Relaxed surfaces of Mo3Ir (Pm-3n)

Miller indices refer to the conventional cell with roughly a = 4.9 Å. A slab's termination, or an adsorbate's site, needn't be the most stable one. Unless it was free, the lattice is the bulk crystal's, which may come from another functional.

A (100) slab (6 Ir and 18 Mo atoms), relaxed in LDA with the first 8 atoms held:
24
Lattice="4.9126 0 0 0 4.9126 0 0 0 28.0898" pbc="T T F"
Ir 0 0 12.203
Mo 2.456 1.228 12.203
Mo 2.456 3.684 12.203
Mo 0 2.456 13.431
Mo 1.228 0 14.659
Mo 3.684 0 14.659
Ir 2.456 2.456 14.659
Mo 0 2.456 15.887
Ir 0 0 7.411
Mo 2.456 1.247 7.457
Mo 2.456 3.665 7.457
Mo 0 2.456 8.331
Ir 2.456 2.456 9.734
Mo 1.241 0 9.793
Mo 3.671 0 9.793
Mo 0 2.456 10.91
Mo 2.456 1.233 17.107
Mo 2.456 3.679 17.107
Ir 0 0 17.165
Mo 0 2.456 18.35
Mo 1.24 0 19.511
Mo 3.673 0 19.511
Ir 2.456 2.456 19.651
Mo 0 2.456 20.641

A (100) slab (12 Ir and 36 Mo atoms), relaxed in LDA:
48
Lattice="6.9475 0 0 0 6.9475 0 0 0 29.3179" pbc="T T F"
Mo 1.737 1.737 7.482
Ir 3.434 0.039 8.551
Mo 6.032 0.825 8.634
Mo 4.389 2.649 8.634
Ir 0.039 3.434 8.551
Mo 2.649 4.389 8.634
Mo 0.825 6.032 8.634
Mo 5.211 5.211 9.534
Mo 1.737 1.737 9.762
Mo 4.307 0.913 11.009
Mo 6.115 2.56 11.009
Ir 3.52 3.52 10.953
Mo 0.913 4.307 11.009
Mo 2.56 6.115 11.009
Ir 6.901 6.901 10.953
Mo 5.211 5.211 12.115
Mo 1.737 1.737 12.254
Mo 6.09 0.87 13.441
Mo 4.332 2.604 13.441
Ir 6.914 3.507 13.408
Mo 2.604 4.332 13.441
Mo 0.87 6.09 13.441
Ir 3.507 6.914 13.408
Mo 5.211 5.211 14.641
Mo 1.737 1.737 14.677
Ir 0.033 0.033 15.91
Mo 4.344 0.858 15.877
Mo 6.078 2.616 15.877
Ir 3.441 3.441 15.91
Mo 0.858 4.344 15.877
Mo 2.616 6.078 15.877
Mo 5.211 5.211 17.064
Mo 1.737 1.737 17.203
Mo 6.034 0.833 18.309
Mo 4.387 2.641 18.309
Mo 2.641 4.387 18.309
Mo 0.833 6.034 18.309
Ir 3.427 0.046 18.365
Ir 0.046 3.427 18.365
Mo 5.211 5.211 19.556
Mo 1.737 1.737 19.784
Mo 4.298 0.915 20.684
Mo 6.123 2.558 20.684
Mo 0.915 4.298 20.684
Mo 2.558 6.123 20.684
Ir 3.513 3.513 20.767
Ir 6.908 6.908 20.767
Mo 5.211 5.211 21.836

A (210) slab (20 Ir and 60 Mo atoms), relaxed in LDA:
80
Lattice="4.9126 0 0 0 21.97 0 0 0 25.565" pbc="T T F"
Ir 0 21.844 7.666
Mo 0 4.477 8.037
Mo 0 15.414 8.094
Mo 2.456 0.602 8.244
Ir 2.456 3.278 8.387
Ir 2.456 14.216 8.415
Mo 2.456 5.95 8.495
Mo 2.456 11.498 8.476
Mo 2.456 16.859 8.491
Mo 1.237 8.791 8.643
Mo 3.675 8.791 8.643
Mo 1.258 19.707 8.567
Mo 3.654 19.707 8.567
Mo 0 2.277 8.868
Mo 0 13.207 8.965
Ir 0 6.655 9.316
Ir 0 17.607 9.318
Mo 0 11.006 9.937
Mo 0 0.095 10.142
Mo 2.456 1.653 10.485
Ir 2.456 20.953 10.497
Mo 1.228 4.415 10.594
Mo 3.684 4.415 10.594
Mo 2.456 7.158 10.595
Mo 2.456 12.634 10.565
Mo 1.224 15.355 10.633
Mo 3.689 15.355 10.633
Mo 2.456 18.089 10.582
Ir 2.456 9.941 10.667
Mo 0 19.791 11.114
Mo 0 8.853 11.216
Ir 0 2.243 11.648
Ir 0 13.134 11.701
Mo 0 6.548 12.116
Mo 0 17.565 12.165
Mo 2.456 2.787 12.727
Ir 2.456 5.493 12.783
Mo 2.456 8.198 12.838
Mo 1.228 11.002 12.793
Mo 3.685 11.002 12.793
Mo 2.456 13.728 12.813
Ir 2.456 16.478 12.783
Mo 2.456 19.227 12.752
Mo 1.228 21.953 12.772
Mo 3.685 21.953 12.772
Mo 0 4.437 13.449
Mo 0 15.39 13.4
Ir 0 8.742 13.917
Ir 0 19.821 13.864
Mo 0 2.132 14.349
Mo 0 13.164 14.451
Ir 2.456 1.044 14.898
Mo 1.224 17.6 14.932
Mo 3.689 17.6 14.932
Mo 2.456 3.827 14.97
Mo 1.228 6.57 14.971
Mo 3.684 6.57 14.971
Mo 2.456 14.866 14.983
Mo 2.456 20.321 15
Mo 2.456 9.332 15.08
Ir 2.456 12.002 15.068
Mo 0 10.89 15.423
Mo 0 21.949 15.628
Ir 0 4.33 16.249
Ir 0 15.348 16.247
Mo 0 19.748 16.6
Mo 0 8.708 16.697
Mo 1.237 2.194 16.922
Mo 3.675 2.194 16.922
Mo 1.258 13.248 16.998
Mo 3.654 13.248 16.998
Mo 2.456 5.035 17.07
Mo 2.456 16.097 17.074
Ir 2.456 18.739 17.15
Mo 2.456 21.457 17.089
Ir 2.456 7.707 17.178
Mo 2.456 10.383 17.321
Mo 0 6.508 17.528
Mo 0 17.541 17.471
Ir 0 11.111 17.899

A (111) slab (16 Ir and 48 Mo atoms), relaxed in LDA:
64
Lattice="6.9475 0 0 0 12.0335 0 0 0 25.9253" pbc="T T F"
Ir 6.946 12.023 7.586
Mo 4.202 0.28 8.223
Mo 1.673 2.207 8.207
Mo 0.646 6.501 8.233
Mo 1.044 9.482 8.181
Mo 4.57 3.404 8.28
Mo 5.21 8.266 8.256
Ir 0.07 4.077 8.751
Ir 3.409 9.948 8.804
Mo 1.784 0.042 9.325
Mo 6.005 1.532 9.327
Mo 2.717 4.538 9.3
Mo 5.173 6.108 9.338
Mo 2.569 7.382 9.319
Mo 6.085 10.456 9.349
Ir 3.437 1.989 10.126
Ir 0.048 8.058 10.18
Mo 5.227 4.042 10.807
Mo 0.912 5.483 10.846
Mo 4.306 8.486 10.848
Mo 0.85 2.457 10.862
Mo 1.677 10.08 10.913
Mo 4.374 11.548 10.862
Ir 6.923 0.009 11.461
Ir 3.493 5.986 11.55
Mo 2.625 3.506 12.23
Mo 6.07 6.542 12.22
Mo 1.789 7.987 12.217
Mo 2.615 0.508 12.277
Mo 5.18 2.025 12.27
Mo 6.054 9.523 12.285
Ir 0.012 4.022 12.958
Ir 3.462 10.017 12.968
Mo 0.859 1.498 13.649
Mo 4.368 4.516 13.64
Mo 1.684 6.052 13.708
Mo 4.351 7.497 13.705
Mo 0.849 10.533 13.695
Mo 5.241 12.014 13.655
Ir 6.928 8.053 14.375
Ir 3.498 1.997 14.465
Mo 1.797 3.959 15.012
Mo 6.048 2.491 15.063
Mo 6.115 5.553 15.078
Mo 2.562 8.556 15.08
Mo 5.194 9.997 15.118
Mo 2.623 11.582 15.063
Ir 3.425 5.981 15.745
Ir 0.037 0.017 15.799
Mo 4.416 0.473 16.598
Mo 1.69 1.964 16.6
Mo 4.336 3.583 16.577
Mo 0.904 6.657 16.607
Mo 5.248 7.931 16.587
Mo 0.756 9.501 16.625
Ir 0.064 4.091 17.121
Ir 3.403 9.962 17.174
Mo 5.852 10.635 17.645
Mo 6.219 1.726 17.702
Mo 2.43 4.557 17.745
Mo 5.212 5.773 17.669
Mo 2.827 7.538 17.692
Mo 1.8 11.832 17.719
Ir 3.476 2.016 18.339

A (211) slab (12 Ir and 36 Mo atoms), relaxed in LDA:
48
Lattice="6.9475 0 0 0 8.5089 0 0 0 25.6107" pbc="T T F"
Mo 2.39 3.567 7.638
Mo 4.558 7.822 7.638
Mo 1.658 0.489 7.893
Ir 6.878 2.731 7.895
Mo 5.289 4.744 7.893
Ir 0.069 6.985 7.895
Mo 4.228 2.172 8.276
Mo 2.719 6.426 8.276
Mo 6.027 0.749 9.262
Mo 0.92 5.003 9.262
Mo 1.777 2.145 9.73
Mo 5.171 6.4 9.73
Ir 3.41 0.039 9.856
Ir 3.537 4.294 9.856
Mo 6.1 3.57 10.314
Mo 0.848 7.825 10.314
Mo 4.335 2.133 11.29
Mo 2.612 6.388 11.29
Ir 0.004 1.379 11.728
Ir 6.944 5.634 11.728
Mo 1.743 3.467 11.857
Mo 5.204 7.722 11.857
Mo 2.608 0.726 12.356
Mo 4.339 4.98 12.356
Mo 6.082 3.529 13.255
Mo 0.866 7.783 13.255
Mo 5.217 0.787 13.753
Mo 1.73 5.042 13.753
Ir 3.477 2.875 13.883
Ir 3.47 7.13 13.883
Mo 0.861 2.121 14.32
Mo 6.086 6.376 14.32
Mo 2.626 0.684 15.296
Mo 4.322 4.939 15.296
Ir 6.884 4.215 15.754
Ir 0.064 8.47 15.754
Mo 5.251 2.109 15.88
Mo 1.697 6.363 15.88
Mo 2.553 3.506 16.348
Mo 4.394 7.76 16.348
Mo 0.755 2.083 17.335
Mo 6.193 6.337 17.335
Ir 3.404 1.524 17.715
Mo 5.132 3.765 17.718
Ir 3.543 5.778 17.715
Mo 1.815 8.02 17.718
Mo 5.864 0.687 17.973
Mo 1.084 4.942 17.973

A (110) slab (12 Ir and 36 Mo atoms), relaxed in LDA:
48
Lattice="4.9126 0 0 0 13.8951 0 0 0 25.0013" pbc="T T F"
Mo 1.228 12.154 7.554
Mo 3.684 12.154 7.554
Mo 0 0.887 8.23
Mo 2.456 9.553 8.209
Mo 2.456 2.479 8.433
Mo 0 7.933 8.387
Ir 2.456 0.008 8.887
Ir 0 10.399 8.886
Ir 0 3.417 9.094
Ir 2.456 7.042 9.082
Mo 2.456 4.46 9.793
Mo 0 6.049 9.859
Mo 2.456 11.212 9.93
Mo 0 13.083 9.917
Mo 1.231 1.754 10.815
Mo 3.681 1.754 10.815
Mo 1.223 8.674 10.812
Mo 3.69 8.674 10.812
Mo 0 4.334 11.606
Mo 2.456 6.034 11.649
Mo 0 11.232 11.58
Mo 2.456 13.09 11.574
Ir 0 0 12.501
Ir 2.456 3.459 12.469
Ir 0 6.948 12.501
Ir 2.456 10.436 12.532
Mo 2.456 0.805 13.428
Mo 0 2.663 13.421
Mo 2.456 7.861 13.353
Mo 0 9.561 13.396
Mo 1.223 5.221 14.189
Mo 3.69 5.221 14.189
Mo 1.231 12.141 14.186
Mo 3.681 12.141 14.186
Mo 0 0.812 15.084
Mo 2.456 2.683 15.071
Mo 0 7.847 15.142
Mo 2.456 9.436 15.208
Ir 2.456 6.853 15.919
Ir 0 10.478 15.907
Ir 0 3.496 16.115
Ir 2.456 13.887 16.114
Mo 0 5.962 16.614
Mo 2.456 11.417 16.569
Mo 2.456 4.342 16.792
Mo 0 13.008 16.771
Mo 1.228 1.741 17.447
Mo 3.684 1.741 17.447

A (310) slab (28 Ir and 84 Mo atoms), relaxed in LDA:
112
Lattice="4.9126 0 0 0 31.0703 0 0 0 25.4546" pbc="T T F"
Mo 1.231 28.658 7.673
Mo 3.682 28.658 7.673
Mo 2.456 0.266 7.82
Mo 2.456 16.121 7.765
Mo 0 4.198 7.934
Mo 0 19.9 7.886
Ir 2.456 2.959 8.11
Ir 2.456 18.754 8.054
Ir 0 10.624 8.299
Ir 0 26.335 8.405
Mo 0 1.904 8.529
Mo 2.456 5.582 8.517
Mo 0 17.591 8.472
Mo 2.456 21.332 8.524
Mo 1.26 8.394 8.927
Mo 3.653 8.394 8.927
Mo 2.456 11.341 8.985
Mo 1.249 24.129 9.086
Mo 3.664 24.129 9.086
Mo 0 15.254 9.225
Mo 2.456 26.833 9.246
Mo 0 30.687 9.222
Ir 0 6.213 9.424
Ir 2.456 14.011 9.39
Ir 0 21.875 9.472
Mo 0 12.888 9.805
Ir 2.456 29.536 9.804
Mo 2.456 16.783 9.955
Mo 2.456 1.119 10.055
Mo 0 28.435 10.254
Mo 1.227 19.448 10.414
Mo 3.685 19.448 10.414
Mo 1.226 3.818 10.453
Mo 3.686 3.818 10.453
Mo 2.456 6.541 10.741
Mo 0 10.517 10.754
Mo 2.456 22.139 10.802
Ir 2.456 9.399 10.991
Mo 0 26.074 10.995
Ir 0 17.125 11.135
Ir 0 1.495 11.245
Mo 2.456 12.069 11.325
Ir 2.456 24.926 11.289
Mo 0 8.157 11.476
Mo 0 23.721 11.651
Mo 2.456 27.595 11.717
Mo 1.234 14.771 11.792
Mo 3.678 14.771 11.792
Mo 1.228 30.313 12.078
Mo 3.685 30.313 12.078
Mo 0 5.813 12.243
Mo 0 21.341 12.246
Mo 2.456 17.521 12.336
Mo 2.456 1.927 12.421
Ir 0 12.437 12.514
Ir 2.456 4.661 12.727
Ir 2.456 20.196 12.727
Ir 0 27.954 12.941
Mo 2.456 7.394 13.034
Mo 2.456 22.87 13.119
Mo 0 3.508 13.211
Mo 0 19.05 13.208
Mo 1.228 10.078 13.376
Mo 3.685 10.078 13.376
Mo 2.456 12.796 13.737
Mo 1.234 25.62 13.663
Mo 3.678 25.62 13.663
Mo 0 16.671 13.804
Mo 0 1.164 13.978
Mo 2.456 28.323 14.129
Ir 0 7.826 14.209
Ir 2.456 15.466 14.165
Ir 0 23.266 14.319
Mo 0 14.317 14.459
Ir 2.456 30.993 14.464
Mo 2.456 2.78 14.713
Mo 2.456 18.252 14.652
Mo 0 29.875 14.701
Mo 1.226 5.503 15.001
Mo 3.686 5.503 15.001
Mo 1.227 20.944 15.04
Mo 3.685 20.944 15.04
Mo 0 11.957 15.201
Mo 2.456 8.202 15.4
Mo 2.456 23.609 15.5
Mo 0 27.503 15.65
Ir 2.456 10.855 15.65
Ir 0 3.108 16.031
Ir 0 18.516 15.982
Ir 2.456 26.38 16.065
Mo 0 9.705 16.233
Mo 2.456 13.558 16.209
Mo 0 25.137 16.229
Mo 1.249 16.263 16.368
Mo 3.664 16.263 16.368
Mo 1.26 0.927 16.527
Mo 3.653 0.927 16.527
Mo 2.456 29.051 16.47
Mo 2.456 3.739 16.938
Mo 0 7.417 16.926
Mo 2.456 19.06 16.931
Ir 0 14.056 17.05
Mo 0 22.8 16.983
Ir 0 29.768 17.155
Ir 2.456 6.362 17.344
Ir 2.456 21.637 17.401
Mo 0 5.124 17.52
Mo 2.456 9.055 17.635
Mo 0 20.492 17.569
Mo 2.456 24.27 17.69
Mo 1.231 11.733 17.782
Mo 3.682 11.733 17.782

A (321) slab (16 Ir and 48 Mo atoms), relaxed in LDA:
64
Lattice="8.5089 0 0 2.8363 10.6125 0 0 0 24.4272" pbc="T T F"
Mo 3.461 8.542 7.475
Mo 5.02 5.66 7.706
Mo 9.293 7.15 7.832
Ir 9.742 9.782 7.776
Mo 7.846 1.619 7.861
Ir 5.633 9.942 7.852
Mo 4.823 0.92 7.988
Mo 3.575 3.677 8.111
Mo 9.097 4.207 8.588
Mo 2.172 1.785 8.668
Mo 6.443 3.333 8.79
Ir 2.759 6.075 8.772
Ir 7.195 6.056 8.841
Mo 7.751 8.639 8.943
Mo 4.943 7.75 9.176
Mo 3.545 10.474 9.276
Mo 6.366 0.621 9.91
Mo 10.669 8.545 10.025
Ir 4.274 2.277 10.222
Mo 5.038 4.905 10.24
Ir 8.521 2.304 10.316
Mo 6.477 10.221 10.358
Mo 2.12 4.041 10.517
Mo 9.246 6.635 10.629
Mo 7.775 4.743 11.175
Mo 6.357 7.336 11.218
Mo 2.129 1.163 11.525
Mo 3.493 6.446 11.474
Ir 4.287 9.124 11.518
Ir 8.511 9.081 11.508
Mo 6.365 2.841 11.842
Mo 7.791 0.166 11.916
Mo 3.554 3.624 12.511
Mo 4.98 0.95 12.585
Mo 0.707 2.627 12.902
Ir 5.671 5.322 12.919
Ir 9.895 5.279 12.909
Mo 2.179 7.957 12.953
Mo 7.825 7.067 13.209
Mo 6.407 9.66 13.252
Mo 4.935 7.768 13.798
Mo 3.553 10.362 13.91
Ir 2.824 1.486 14.111
Mo 7.705 4.182 14.07
Ir 7.071 1.513 14.206
Mo 9.144 9.497 14.187
Mo 3.512 5.858 14.402
Mo 4.979 3.169 14.517
Mo 2.127 3.929 15.151
Mo 9.238 6.653 15.251
Mo 6.43 5.764 15.485
Mo 4.903 0.457 15.637
Ir 6.986 8.347 15.587
Ir 2.914 8.328 15.656
Mo 0.664 2.005 15.76
Mo 5.084 10.195 15.839
Mo 7.771 0.113 16.317
Mo 6.523 2.871 16.439
Mo 3.499 2.172 16.566
Ir 8.549 4.461 16.575
Mo 4.889 7.253 16.596
Ir 4.439 4.621 16.651
Mo 9.162 8.743 16.722
Mo 2.212 5.86 16.952

A (221) slab (28 Ir and 84 Mo atoms), relaxed in LDA:
112
Lattice="10.985 0 0 -4.394 13.182 0 0 0 26.0428" pbc="T T F"
Mo 0.485 2.674 7.543
Mo 6.268 2.749 7.508
Ir 8.862 3.053 7.532
Mo 0.979 13.167 8.047
Mo 3.125 6.434 8.104
Ir 1.274 0.423 8.228
Mo 3.469 2.194 8.204
Mo 7.795 5.474 8.21
Ir -1.108 7.054 8.348
Mo 0.916 8.749 8.324
Mo 5.703 12.205 8.371
Mo 7.594 0.685 8.539
Mo 5.447 7.236 8.644
Mo 5.025 4.357 8.766
Ir 2.142 4.281 8.876
Mo -0.464 4.455 8.895
Mo -2.496 10.945 9.015
Mo 2.932 10.929 8.987
Ir 0.065 10.985 8.982
Mo 9.837 1.435 9.31
Mo 7.582 8.034 9.422
Ir 3.325 8.462 9.568
Mo 5.503 10.088 9.62
Mo 3.298 0.228 9.685
Mo 1.112 6.771 9.673
Mo 7.619 3.529 9.761
Ir 5.521 1.862 9.865
Mo -1.176 8.782 10.214
Mo 1.034 2.189 10.256
Mo 3.861 5.774 10.534
Ir 6.542 5.808 10.546
Mo -3.853 12.382 10.523
Mo 1.678 12.44 10.544
Mo -1.679 5.77 10.616
Ir 4.368 12.453 10.604
Mo 3.306 2.94 10.937
Mo 1.106 9.486 10.966
Ir 9.864 3.284 11.292
Ir 7.655 9.933 11.339
Mo 7.743 1.659 11.431
Mo 1.116 4.97 11.4
Mo 5.457 8.296 11.38
Mo -1.083 11.569 11.395
Mo 3.301 10.252 11.753
Mo 5.475 3.666 11.865
Mo 2.777 7.359 12.13
Ir 2.257 0.709 12.158
Mo 10.5 0.723 12.238
Ir -0.007 7.335 12.159
Mo 8.191 7.322 12.206
Mo 4.969 0.73 12.261
Mo 5.473 11.006 12.612
Mo 7.678 4.416 12.672
Mo 1.109 3.085 13.011
Ir 3.296 4.76 13.021
Mo 5.482 6.436 13.032
Mo -1.109 9.711 12.999
Ir 1.099 11.351 13.021
Mo 3.306 12.991 13.044
Mo -1.087 5.104 13.371
Mo -3.276 11.697 13.431
Mo 9.385 2.199 13.836
Mo 1.622 8.79 13.782
Mo 7.076 8.797 13.805
Mo 3.814 2.161 13.913
Ir 6.598 2.185 13.884
Ir 4.334 8.811 13.885
Mo 1.116 5.854 14.178
Mo -1.104 12.45 14.29
Mo 5.475 4.55 14.643
Mo -1.152 7.861 14.611
Mo 3.28 11.134 14.648
Mo 1.134 1.224 14.663
Ir 5.527 12.77 14.704
Ir 7.712 6.237 14.751
Mo 5.485 0.035 15.077
Mo 3.285 6.58 15.106
Mo 8.27 3.751 15.426
Ir -2.171 10.25 15.438
Ir 0.049 3.713 15.496
Mo 2.73 3.746 15.509
Mo 0.519 10.263 15.499
Mo 6.05 10.321 15.52
Mo 7.767 0.738 15.829
Mo 5.557 7.331 15.787
Ir 1.07 7.658 16.177
Mo -1.028 5.991 16.282
Mo 5.479 2.75 16.37
Mo 3.293 9.292 16.358
Mo -3.306 12.615 16.423
Ir 3.266 1.058 16.475
Mo 9.994 1.487 16.62
Mo 7.739 8.086 16.733
Mo 4.693 11.758 17.028
Mo 7.055 5.065 17.148
Ir 2.132 11.718 17.061
Mo -0.735 11.774 17.056
Ir 4.449 5.24 17.167
Mo 1.566 5.163 17.277
Mo 1.144 2.285 17.399
Mo -1.003 8.835 17.504
Mo 5.675 0.771 17.719
Ir 7.699 2.466 17.694
Mo 7.479 10.497 17.671
Mo -1.204 4.046 17.833
Mo 3.122 7.326 17.839
Ir 5.317 9.098 17.815
Mo 3.466 3.087 17.939
Mo 1.218 9.535 17.996
Ir 8.714 6.467 18.51
Mo 0.323 6.771 18.534
Mo 6.106 6.846 18.5
